Relaxed crystal structures

ScTi2Mn (P63/mmc), relaxed in r2SCAN:
{"group": "P6_3/mmc", "cell": {"a": 2.986, "c": 19.147}, "sites": [["Sc", "2b", 0, 0, 0.25], ["Ti", "4f", "1/3", "2/3", 0.117], ["Mn", "2a", 0, 0, 0]]}

ScTi2Mn (P4/nmm), relaxed in r2SCAN:
{"group": "P4/nmm", "origin": 2, "cell": {"a": 3.044, "c": 14.829}, "sites": [["Ti", "2c", 0.25, 0.25, 0.0682], ["Mn", "2c", 0.75, 0.75, 0.1615], ["Ti", "2c", 0.25, 0.25, 0.2566], ["Sc", "2c", 0.75, 0.75, 0.4073]]}

ScTi2Mn (F-43m), relaxed in r2SCAN:
{"group": "F-43m", "cell": {"a": 6.662}, "sites": [["Sc", "4a", 0, 0, 0], ["Mn", "4c", 0.25, 0.25, 0.25], ["Ti", "4b", 0.5, 0.5, 0.5], ["Ti", "4d", 0.75, 0.75, 0.75]]}

ScTi2Mn (F-43m), no spin, relaxed in r2SCAN:
{"group": "F-43m", "cell": {"a": 6.372}, "sites": [["Sc", "4a", 0, 0, 0], ["Mn", "4c", 0.25, 0.25, 0.25], ["Ti", "4b", 0.5, 0.5, 0.5], ["Ti", "4d", 0.75, 0.75, 0.75]]}

ScTi2Mn (Cmcm), relaxed in r2SCAN:
{"group": "Cmcm", "cell": {"a": 5.693, "b": 11.087, "c": 4.704}, "sites": [["Mn", "4c", 0, 0.1553, 0.25], ["Sc", "4c", 0, 0.6909, 0.25], ["Ti", "8g", 0.2476, 0.9354, 0.25]]}

ScTi2Mn (P4/nmm), relaxed in r2SCAN:
{"group": "P4/nmm", "origin": 2, "cell": {"a": 4.709, "c": 6.718}, "sites": [["Sc", "2a", 0.75, 0.25, 0], ["Ti", "2b", 0.75, 0.25, 0.5], ["Mn", "2c", 0.25, 0.25, 0.2762], ["Ti", "2c", 0.25, 0.25, 0.7195]]}

ScTi2Mn (P4/mmm), relaxed in r2SCAN:
{"group": "P4/mmm", "cell": {"a": 4.709, "c": 13.389}, "sites": [["Mn", "1a", 0, 0, 0], ["Ti", "1c", 0.5, 0.5, 0], ["Sc", "4i", 0, 0.5, 0.1315], ["Mn", "2h", 0.5, 0.5, 0.2711], ["Ti", "2g", 0, 0, 0.2764], ["Ti", "4i", 0, 0.5, 0.3834], ["Mn", "1b", 0, 0, 0.5], ["Ti", "1d", 0.5, 0.5, 0.5]]}

ScTi2Mn (Pmmn), relaxed in r2SCAN:
{"group": "Pmmn", "origin": 2, "cell": {"a": 4.739, "b": 6.659, "c": 9.406}, "sites": [["Mn", "2a", 0.25, 0.25, 0.1458], ["Ti", "2b", 0.25, 0.75, 0.153], ["Sc", "4e", 0.25, -0.0014, 0.8778], ["Mn", "2a", 0.25, 0.25, 0.6178], ["Ti", "2b", 0.25, 0.75, 0.613], ["Ti", "4e", 0.25, 0.0008, 0.3798]]}

ScTi2Mn (I4/mmm), relaxed in r2SCAN:
{"group": "I4/mmm", "cell": {"a": 4.699, "c": 13.462}, "sites": [["Sc", "4c", 0, 0.5, 0], ["Ti", "4d", 0, 0.5, 0.25], ["Mn", "4e", 0, 0, 0.1411], ["Ti", "4e", 0, 0, 0.359]]}

ScTi2Mn (Immm), relaxed in r2SCAN:
{"group": "Immm", "cell": {"a": 3.41, "b": 4.559, "c": 9.422}, "sites": [["Sc", "2a", 0, 0, 0], ["Ti", "4j", 0.5, 0, 0.2617], ["Mn", "2c", 0.5, 0.5, 0]]}

ScTi2Mn (C2/m), relaxed in r2SCAN:
{"group": "C2/m", "cell": {"a": 61.608, "b": 3.087, "c": 8.871, "beta": 97.35}, "sites": [["Sc", "4i", 0.0186, 0, 0.2729], ["Sc", "4i", 0.0636, 0, 0.7835], ["Sc", "4i", 0.0653, 0, 0.1455], ["Sc", "4i", 0.4327, 0, 0.5354], ["Sc", "4i", 0.4772, 0, 0.0539], ["Sc", "4i", 0.4779, 0, 0.4002], ["Ti", "4i", 0.1101, 0, 0.0016], ["Ti", "4i", 0.1425, 0, 0.8031], ["Ti", "4i", 0.1428, 0, 0.2573], ["Ti", "4i", 0.1786, 0, 0.0616], ["Ti", "4i", 0.1809, 0, 0.5635], ["Ti", "4i", 0.2139, 0, 0.3407], ["Ti", "4i", 0.2139, 0, 0.8451], ["Ti", "4i", 0.2448, 0, 0.1201], ["Ti", "4i", 0.2447, 0, 0.6206], ["Ti", "4i", 0.3597, 0, 0.4717], ["Ti", "4i", 0.3948, 0, 0.2873], ["Ti", "4i", 0.3946, 0, 0.718], ["Mn", "4i", 0.1075, 0, 0.4993], ["Mn", "4i", 0.2871, 0, 0.4081], ["Mn", "4i", 0.2877, 0, 0.9085], ["Mn", "4i", 0.3216, 0, 0.1899], ["Mn", "4i", 0.3215, 0, 0.6874], ["Mn", "4i", 0.3576, 0, 0.9699]]}

Sc2TiMn (Fm-3m), relaxed in r2SCAN:
{"group": "Fm-3m", "cell": {"a": 6.881}, "sites": [["Mn", "4a", 0, 0, 0], ["Ti", "4b", 0.5, 0.5, 0.5], ["Sc", "8c", 0.25, 0.25, 0.25]]}
